Relaxed crystal structures

Ca3PbSe4 (Pmmm), relaxed in r2SCAN+rVV10:
{"group": "Pmmm", "cell": {"a": 4.218, "b": 5.982, "c": 8.477}, "sites": [["Ca", "1a", 0, 0, 0], ["Ca", "2t", 0.5, 0.5, 0.2479], ["Pb", "1c", 0, 0, 0.5], ["Se", "1e", 0, 0.5, 0], ["Se", "1g", 0, 0.5, 0.5], ["Se", "2s", 0.5, 0, 0.24]]}
